Relaxed structures from a DFT study of Si3Ge (P-4m2) with Ga on 2.08% of the Ge sites (2.5×10²⁰ cm⁻³); ordered alloy, periodic array of neutral dopants, at the undoped r2SCAN lattice

They can include metastable forms, forms that only their symmetry keeps from distorting, and reference structures, such as a clean host or a free molecule. Many lattices were held, and may come from another functional.

A doped cell (1 Ga, 47 Ge and 144 Si atoms), relaxed in r2SCAN on the undoped crystal's lattice:
192
Lattice="15.5421 0 0 0 15.5421 0 0 0 16.4779" pbc="T T T"
Ga 0 0 0
Ge 0 3.877 0.013
Ge 3.88 3.88 0
Ge 7.771 3.884 0
Ge 11.662 3.88 0
Ge 0 7.771 0.003
Ge 3.884 7.771 0
Ge 7.771 7.771 0
Ge 11.658 7.771 0
Ge 0 11.665 0.013
Ge 3.88 11.662 0
Ge 7.771 11.658 0
Ge 11.662 11.662 0
Si 0 1.927 1.399
Si 3.877 1.936 1.403
Si 7.771 1.941 1.404
Si 11.665 1.936 1.403
Si 0 5.827 1.398
Si 3.884 5.825 1.401
Si 7.771 5.827 1.402
Si 11.659 5.825 1.401
Si 0 9.715 1.398
Si 3.884 9.717 1.401
Si 7.771 9.715 1.402
Si 11.659 9.717 1.401
Si 0 13.615 1.399
Si 3.877 13.606 1.403
Si 7.771 13.601 1.404
Si 11.665 13.606 1.403
Si 5.823 1.942 2.743
Si 9.719 1.942 2.743
Si 1.931 1.952 2.747
Si 13.612 1.952 2.747
Si 1.941 5.827 2.746
Si 5.827 5.827 2.744
Si 9.716 5.827 2.744
Si 13.601 5.827 2.746
Si 1.941 9.715 2.746
Si 5.827 9.715 2.744
Si 9.716 9.715 2.744
Si 13.601 9.715 2.746
Si 1.931 13.59 2.747
Si 5.823 13.6 2.743
Si 9.719 13.6 2.743
Si 13.612 13.59 2.747
Si 1.941 0 4.082
Si 5.826 0 4.088
Si 9.716 0 4.088
Si 13.601 0 4.082
Si 1.949 3.886 4.095
Si 5.827 3.884 4.089
Si 9.715 3.884 4.089
Si 13.593 3.886 4.095
Si 1.943 7.771 4.088
Si 5.827 7.771 4.087
Si 9.715 7.771 4.087
Si 13.599 7.771 4.088
Si 1.949 11.656 4.095
Si 5.827 11.658 4.089
Si 9.715 11.658 4.089
Si 13.593 11.656 4.095
Ge 0 0 5.49
Ge 3.881 0 5.49
Ge 7.771 0 5.49
Ge 11.661 0 5.49
Ge 0 3.886 5.492
Ge 3.888 3.89 5.497
Ge 7.771 3.886 5.491
Ge 11.654 3.89 5.497
Ge 0 7.771 5.491
Ge 3.886 7.771 5.492
Ge 7.771 7.771 5.487
Ge 11.657 7.771 5.492
Ge 0 11.656 5.492
Ge 3.888 11.652 5.497
Ge 7.771 11.656 5.491
Ge 11.654 11.652 5.497
Si 0 1.942 6.895
Si 3.886 1.943 6.895
Si 7.771 1.942 6.893
Si 11.656 1.943 6.895
Si 0 5.829 6.896
Si 3.888 5.831 6.899
Si 7.771 5.831 6.891
Si 11.654 5.831 6.899
Si 0 9.714 6.896
Si 3.888 9.711 6.899
Si 7.771 9.711 6.891
Si 11.654 9.711 6.899
Si 0 13.6 6.895
Si 3.886 13.599 6.895
Si 7.771 13.6 6.893
Si 11.656 13.599 6.895
Si 1.943 1.943 8.239
Si 5.829 1.943 8.239
Si 9.713 1.943 8.239
Si 13.599 1.943 8.239
Si 1.943 5.829 8.239
Si 5.832 5.832 8.239
Si 9.71 5.832 8.239
Si 13.599 5.829 8.239
Si 1.943 9.713 8.239
Si 5.832 9.71 8.239
Si 9.71 9.71 8.239
Si 13.599 9.713 8.239
Si 1.943 13.599 8.239
Si 5.829 13.599 8.239
Si 9.713 13.599 8.239
Si 13.599 13.599 8.239
Si 1.942 0 9.582
Si 5.829 0 9.582
Si 9.714 0 9.582
Si 13.6 0 9.582
Si 1.943 3.886 9.583
Si 5.831 3.888 9.579
Si 9.711 3.888 9.579
Si 13.599 3.886 9.583
Si 1.942 7.771 9.585
Si 5.831 7.771 9.587
Si 9.711 7.771 9.587
Si 13.6 7.771 9.585
Si 1.943 11.656 9.583
Si 5.831 11.654 9.579
Si 9.711 11.654 9.579
Si 13.599 11.656 9.583
Ge 0 0 10.988
Ge 3.886 0 10.986
Ge 7.771 0 10.987
Ge 11.656 0 10.986
Ge 0 3.881 10.988
Ge 3.89 3.888 10.981
Ge 7.771 3.886 10.986
Ge 11.652 3.888 10.981
Ge 0 7.771 10.988
Ge 3.886 7.771 10.987
Ge 7.771 7.771 10.991
Ge 11.656 7.771 10.987
Ge 0 11.661 10.988
Ge 3.89 11.654 10.981
Ge 7.771 11.657 10.986
Ge 11.652 11.654 10.981
Si 0 1.941 12.395
Si 3.886 1.949 12.383
Si 7.771 1.943 12.39
Si 11.656 1.949 12.383
Si 0 5.826 12.39
Si 3.884 5.827 12.389
Si 7.771 5.827 12.391
Si 11.658 5.827 12.389
Si 0 9.716 12.39
Si 3.884 9.715 12.389
Si 7.771 9.715 12.391
Si 11.658 9.715 12.389
Si 0 13.601 12.395
Si 3.886 13.593 12.383
Si 7.771 13.599 12.39
Si 11.656 13.593 12.383
Si 1.952 1.931 13.731
Si 5.827 1.941 13.732
Si 9.715 1.941 13.732
Si 13.59 1.931 13.731
Si 1.942 5.823 13.735
Si 5.827 5.827 13.734
Si 9.715 5.827 13.734
Si 13.6 5.823 13.735
Si 1.942 9.719 13.735
Si 5.827 9.716 13.734
Si 9.715 9.716 13.734
Si 13.6 9.719 13.735
Si 1.952 13.612 13.731
Si 5.827 13.601 13.732
Si 9.715 13.601 13.732
Si 13.59 13.612 13.731
Si 1.927 0 15.079
Si 5.827 0 15.08
Si 9.715 0 15.08
Si 13.615 0 15.079
Si 1.936 3.877 15.075
Si 5.825 3.884 15.077
Si 9.717 3.884 15.077
Si 13.606 3.877 15.075
Si 1.941 7.771 15.074
Si 5.827 7.771 15.075
Si 9.715 7.771 15.075
Si 13.601 7.771 15.074
Si 1.936 11.665 15.075
Si 5.825 11.659 15.077
Si 9.717 11.659 15.077
Si 13.606 11.665 15.075
Ge 3.877 0 16.465
Ge 7.771 0 16.475
Ge 11.665 0 16.465
